Relaxed structures: R-3 MgPdF6(0001) on I-42d SiO2(101)

2 cells of MgPdF6(0001) on 2 of SiO2(101), with [11-20] along [010]; the film is strained by +4.3% and +0.5% in the plane and −2.2% along its normal. The learned potential PET-MAD placed the film on the substrate, for up to three pairs of terminations. DFT then relaxed up to 6 Å on each side of the interface, with the rest of the substrate held and the rest of the film rigid, and the same atoms of each slab alone.

The interface (48 F, 8 Mg, 40 O, 8 Pd and 20 Si atoms), relaxed in r2SCAN+rVV10:
124
Lattice="4.8856 0 0 0 8.7825 0 0 0 51.2" pbc="T T F"
O 2.975 2.514 6.651
Si 2.403 2.222 8.043
O 1.163 1.141 8.22
O 3.547 5.538 8.252
Si 4.617 6.591 8.705
O 4.251 8.094 8.74
O 1.742 3.575 8.828
O 1.177 6.148 9.077
Si 4.835 0.843 9.199
O 3.536 1.757 9.189
Si 2.328 4.968 9.217
O 0.502 0.658 10.71
O 2.955 5.136 10.697
Si 0 0.629 12.244
Si 2.443 5.02 12.244
O 1.221 3.969 12.314
O 3.664 8.36 12.314
O 4.359 2.066 12.752
O 1.916 6.458 12.752
O 1.221 0.164 13.19
O 3.664 4.555 13.19
Si 0 3.504 13.259
Si 2.443 7.895 13.259
O 0.527 3.425 14.782
O 2.97 7.816 14.782
Si 0 3.347 16.304
Si 2.443 7.738 16.304
O 3.664 2.295 16.374
O 1.221 6.687 16.374
O 1.916 0.393 16.812
O 4.359 4.784 16.812
O 1.221 2.882 17.25
O 3.664 7.273 17.25
Si 2.443 1.831 17.319
Si 0 6.222 17.319
O 2.97 1.752 18.841
O 0.527 6.143 18.841
O 1.221 0.622 20.433
Si 2.443 1.673 20.364
O 3.664 5.013 20.433
Si 0 6.065 20.364
O 1.916 3.111 20.871
O 4.359 7.502 20.871
O 3.673 1.206 21.296
O 1.229 5.603 21.289
Si 0.006 0.151 21.398
Si 2.449 4.552 21.394
O 0.538 0.032 22.904
O 3.009 4.542 22.896
O 1.069 3.544 24.261
Si 2.408 4.436 24.403
Si 0.152 0.026 24.481
O 3.93 7.665 24.747
O 4.457 1.46 24.891
O 2.005 5.901 24.966
O 1.484 8.465 25.321
Si 0.029 2.945 25.377
O 3.542 3.821 25.361
Si 2.57 7.298 25.523
O 0.762 2.954 26.766
F 2.854 7.184 27.073
Mg 1.712 2.968 28.362
F 3.261 4.139 28.482
F 2.494 1.219 28.896
F 0.305 8.537 28.882
F 0.887 4.863 29.123
F 0.157 2.468 29.452
Pd 1.767 8.601 30.034
Pd 4.329 4.108 30.073
F 3.611 5.757 30.786
F 2.911 3.09 30.91
F 1.029 7.18 31.112
F 3.375 8.492 31.148
F 1.104 1.069 31.35
F 0.572 4.038 31.592
Mg 4.24 7.067 32.208
Mg 1.757 2.656 32.397
F 2.668 1.261 33.444
F 2.625 6.839 33.423
F 0.125 2.488 33.465
F 2.499 4.149 33.456
F 0.208 5.716 33.462
F 0.022 8.525 33.459
Pd 4.216 1.153 34.551
Pd 1.773 5.544 34.551
F 3.52 2.567 35.649
F 0.957 4.195 35.644
F 1.077 6.958 35.649
F 3.4 8.586 35.644
F 0.881 1.082 35.665
F 3.324 5.473 35.665
Mg 4.215 4.08 36.755
Mg 1.773 8.471 36.755
F 0.226 2.688 37.841
F 2.669 7.08 37.841
F 2.467 1.196 37.868
F 2.588 3.965 37.868
F 0.025 5.588 37.868
F 0.145 8.356 37.868
Pd 1.773 2.616 38.96
Pd 4.216 7.007 38.96
F 0.957 1.268 40.053
F 3.324 2.546 40.074
F 1.077 4.03 40.058
F 3.4 5.659 40.053
F 0.881 6.937 40.074
F 3.52 8.421 40.058
Mg 4.21 1.165 41.132
Mg 1.783 5.494 41.152
F 2.588 1.045 42.262
F 0.07 2.576 42.274
F 2.68 4.174 42.269
F 0.2 5.527 42.413
F 2.593 7.018 42.398
F 0.123 8.463 42.381
Pd 4.25 3.935 43.437
Pd 1.775 8.567 43.447
Mg 4.212 6.897 43.575
F 3.416 2.641 44.438
F 1.06 1.122 44.488
F 0.877 3.867 44.507
F 3.57 5.368 44.534
F 3.343 8.413 44.5
F 0.953 7.245 44.562

The strained slab of R-3 MgPdF6(0001) alone (48 F, 8 Mg and 8 Pd atoms), relaxed in r2SCAN+rVV10:
64
Lattice="4.8856 0 0 0 8.7825 0 0 0 28.8" pbc="T T F"
F 0.19 5.318 6.598
F 2.478 7.236 6.632
F 0.09 2.664 6.717
F 2.689 4.146 6.685
F 0.283 8.727 6.661
F 2.602 1.2 6.767
Mg 1.827 5.689 7.556
Pd 4.258 4.016 7.733
Pd 1.787 8.653 7.74
F 0.952 7.049 8.74
F 1.022 4.12 8.791
F 3.439 5.572 8.759
F 1.054 1.206 8.915
F 3.46 2.763 8.936
F 3.352 8.437 8.923
Mg 1.815 2.622 9.996
Mg 4.249 7.098 9.967
F 2.685 1.251 11.115
F 0.198 2.523 11.13
F 2.504 4.161 11.085
F 0.256 5.667 11.065
F 2.629 6.883 11.091
F 0.091 8.534 11.127
Pd 4.251 1.167 12.199
Pd 1.808 5.558 12.199
F 0.916 1.097 13.313
F 3.555 2.581 13.296
F 0.992 4.21 13.292
F 3.359 5.488 13.313
F 1.112 6.972 13.296
F 3.435 8.601 13.292
Mg 4.25 4.094 14.403
Mg 1.808 8.485 14.403
F 2.502 1.211 15.516
F 0.261 2.703 15.489
F 2.623 3.979 15.515
F 0.06 5.602 15.516
F 2.704 7.094 15.489
F 0.18 8.371 15.515
Pd 1.808 2.631 16.608
Pd 4.251 7.022 16.608
F 0.992 1.282 17.701
F 3.359 2.56 17.722
F 1.112 4.045 17.705
F 3.435 5.673 17.701
F 0.916 6.952 17.722
F 3.555 8.436 17.705
Mg 4.245 1.18 18.779
Mg 1.818 5.508 18.8
F 2.623 1.06 19.909
F 0.105 2.59 19.921
F 2.715 4.189 19.917
F 2.628 7.032 20.046
F 0.159 8.477 20.028
F 0.235 5.541 20.06
Pd 4.285 3.95 21.085
Pd 1.81 8.582 21.095
Mg 4.247 6.912 21.222
F 1.095 1.136 22.135
F 3.45 2.656 22.085
F 3.378 8.427 22.147
F 0.912 3.881 22.155
F 3.605 5.382 22.181
F 0.988 7.259 22.209
